Relaxed structures: NbAsO5

In NbAsO5, one Nb atom in 4 was replaced by Zr, Sn or Hf. All runs used one cell of 28 atoms, in which the atoms and the lattice relaxed.

Zr substituting for Nb in NbAsO5 (P4/n), 1 in 4, spin-polarized, relaxed in r2SCAN:
{"group": "I4", "cell": {"a": 9.361, "c": 8.212}, "sites": [["As", "8c", 0.2479, 0.2488, 0.2489], ["Nb", "2a", 0, 0, 0.3949], ["Nb", "4b", 0, 0.5, 0.1043], ["O", "2a", 0, 0, 0.131], ["O", "2a", 0, 0, 0.6139], ["O", "4b", 0, 0.5, 0.3897], ["O", "8c", 0.1208, 0.8277, 0.3645], ["O", "8c", 0.1217, 0.3256, 0.1326], ["O", "8c", 0.1238, 0.3281, 0.6354], ["O", "8c", 0.1257, 0.82, 0.8663], ["Zr", "2a", 0, 0, 0.8819]]}

Zr substituting for Nb in NbAsO5 (P4/n), 1 in 4, spin-polarized, relaxed in PBEsol:
{"group": "I4", "cell": {"a": 9.42, "c": 8.124}, "sites": [["As", "8c", 0.2481, 0.2492, 0.2487], ["Nb", "2a", 0, 0, 0.3912], ["Nb", "4b", 0, 0.5, 0.1063], ["O", "2a", 0, 0, 0.1321], ["O", "2a", 0, 0, 0.6144], ["O", "4b", 0, 0.5, 0.3875], ["O", "8c", 0.1236, 0.8308, 0.3667], ["O", "8c", 0.1239, 0.3294, 0.1304], ["O", "8c", 0.1258, 0.3315, 0.6336], ["O", "8c", 0.1271, 0.823, 0.8681], ["Zr", "2a", 0, 0, 0.8847]]}

Zr substituting for Nb in NbAsO5 (P4/n), 1 in 4, spin-polarized, relaxed in r2SCAN+rVV10:
{"group": "I4", "cell": {"a": 9.274, "c": 8.16}, "sites": [["As", "8c", 0.2479, 0.2489, 0.249], ["Nb", "2a", 0, 0, 0.3973], ["Nb", "4b", 0, 0.5, 0.1022], ["O", "2a", 0, 0, 0.1343], ["O", "2a", 0, 0, 0.6175], ["O", "4b", 0, 0.5, 0.3858], ["O", "8c", 0.1167, 0.8226, 0.3659], ["O", "8c", 0.1175, 0.3205, 0.131], ["O", "8c", 0.1198, 0.3232, 0.6342], ["O", "8c", 0.1213, 0.8146, 0.8674], ["Zr", "2a", 0, 0, 0.8847]]}

Sn substituting for Nb in NbAsO5 (P4/n), 1 in 4, spin-polarized, relaxed in r2SCAN:
{"group": "I4", "cell": {"a": 9.283, "c": 8.148}, "sites": [["As", "8c", 0.2479, 0.7508, 0.751], ["Nb", "2a", 0, 0, 0.3894], ["Nb", "4b", 0, 0.5, 0.1047], ["O", "2a", 0, 0, 0.1201], ["O", "2a", 0, 0, 0.6117], ["O", "4b", 0, 0.5, 0.3882], ["O", "8c", 0.1183, 0.3221, 0.6368], ["O", "8c", 0.1186, 0.8158, 0.8728], ["O", "8c", 0.1194, 0.8251, 0.3631], ["O", "8c", 0.1202, 0.3233, 0.1332], ["Sn", "2a", 0, 0, 0.8656]]}

Sn substituting for Nb in NbAsO5 (P4/n), 1 in 4, spin-polarized, relaxed in PBEsol:
{"group": "I4", "cell": {"a": 9.34, "c": 8.048}, "sites": [["As", "8c", 0.2473, 0.751, 0.7509], ["Nb", "2a", 0, 0, 0.3833], ["Nb", "4b", 0, 0.5, 0.1072], ["O", "2a", 0, 0, 0.1229], ["O", "2a", 0, 0, 0.6106], ["O", "4b", 0, 0.5, 0.3859], ["O", "8c", 0.1181, 0.8155, 0.8757], ["O", "8c", 0.1186, 0.3239, 0.6356], ["O", "8c", 0.1209, 0.8268, 0.3646], ["O", "8c", 0.1213, 0.3258, 0.1307], ["Sn", "2a", 0, 0, 0.8668]]}

Sn substituting for Nb in NbAsO5 (P4/n), 1 in 4, spin-polarized, relaxed in r2SCAN+rVV10:
{"group": "I4", "cell": {"a": 9.212, "c": 8.095}, "sites": [["As", "8c", 0.248, 0.7509, 0.7511], ["Nb", "2a", 0, 0, 0.3909], ["Nb", "4b", 0, 0.5, 0.1031], ["O", "2a", 0, 0, 0.1231], ["O", "2a", 0, 0, 0.6144], ["O", "4b", 0, 0.5, 0.3847], ["O", "8c", 0.1152, 0.3184, 0.6353], ["O", "8c", 0.1158, 0.8122, 0.8739], ["O", "8c", 0.1161, 0.8209, 0.3644], ["O", "8c", 0.1172, 0.3195, 0.1322], ["Sn", "2a", 0, 0, 0.8685]]}

Hf substituting for Nb in NbAsO5 (P4/n), 1 in 4, spin-polarized, relaxed in r2SCAN:
{"group": "I4", "cell": {"a": 9.356, "c": 8.179}, "sites": [["As", "8c", 0.2484, 0.2493, 0.2495], ["Hf", "2a", 0, 0, 0.8783], ["Nb", "2a", 0, 0, 0.3937], ["Nb", "4b", 0, 0.5, 0.1048], ["O", "2a", 0, 0, 0.1286], ["O", "2a", 0, 0, 0.6143], ["O", "4b", 0, 0.5, 0.389], ["O", "8c", 0.1211, 0.8277, 0.3649], ["O", "8c", 0.1219, 0.3258, 0.1328], ["O", "8c", 0.1236, 0.3279, 0.6353], ["O", "8c", 0.125, 0.8208, 0.8669]]}

Hf substituting for Nb in NbAsO5 (P4/n), 1 in 4, spin-polarized, relaxed in PBEsol:
{"group": "I4", "cell": {"a": 9.415, "c": 8.096}, "sites": [["As", "8c", 0.2486, 0.2497, 0.2493], ["Hf", "2a", 0, 0, 0.8813], ["Nb", "2a", 0, 0, 0.39], ["Nb", "4b", 0, 0.5, 0.1068], ["O", "2a", 0, 0, 0.1305], ["O", "2a", 0, 0, 0.6146], ["O", "4b", 0, 0.5, 0.3869], ["O", "8c", 0.1238, 0.8307, 0.367], ["O", "8c", 0.124, 0.3294, 0.1305], ["O", "8c", 0.1254, 0.3311, 0.6336], ["O", "8c", 0.1261, 0.8234, 0.8686]]}

Hf substituting for Nb in NbAsO5 (P4/n), 1 in 4, spin-polarized, relaxed in r2SCAN+rVV10:
{"group": "I4", "cell": {"a": 9.267, "c": 8.133}, "sites": [["As", "8c", 0.2484, 0.2494, 0.2496], ["Hf", "2a", 0, 0, 0.8816], ["Nb", "2a", 0, 0, 0.3962], ["Nb", "4b", 0, 0.5, 0.1027], ["O", "2a", 0, 0, 0.1319], ["O", "2a", 0, 0, 0.6176], ["O", "4b", 0, 0.5, 0.3854], ["O", "8c", 0.1168, 0.8225, 0.3661], ["O", "8c", 0.1177, 0.3206, 0.1313], ["O", "8c", 0.1194, 0.3228, 0.6342], ["O", "8c", 0.1205, 0.8154, 0.868]]}
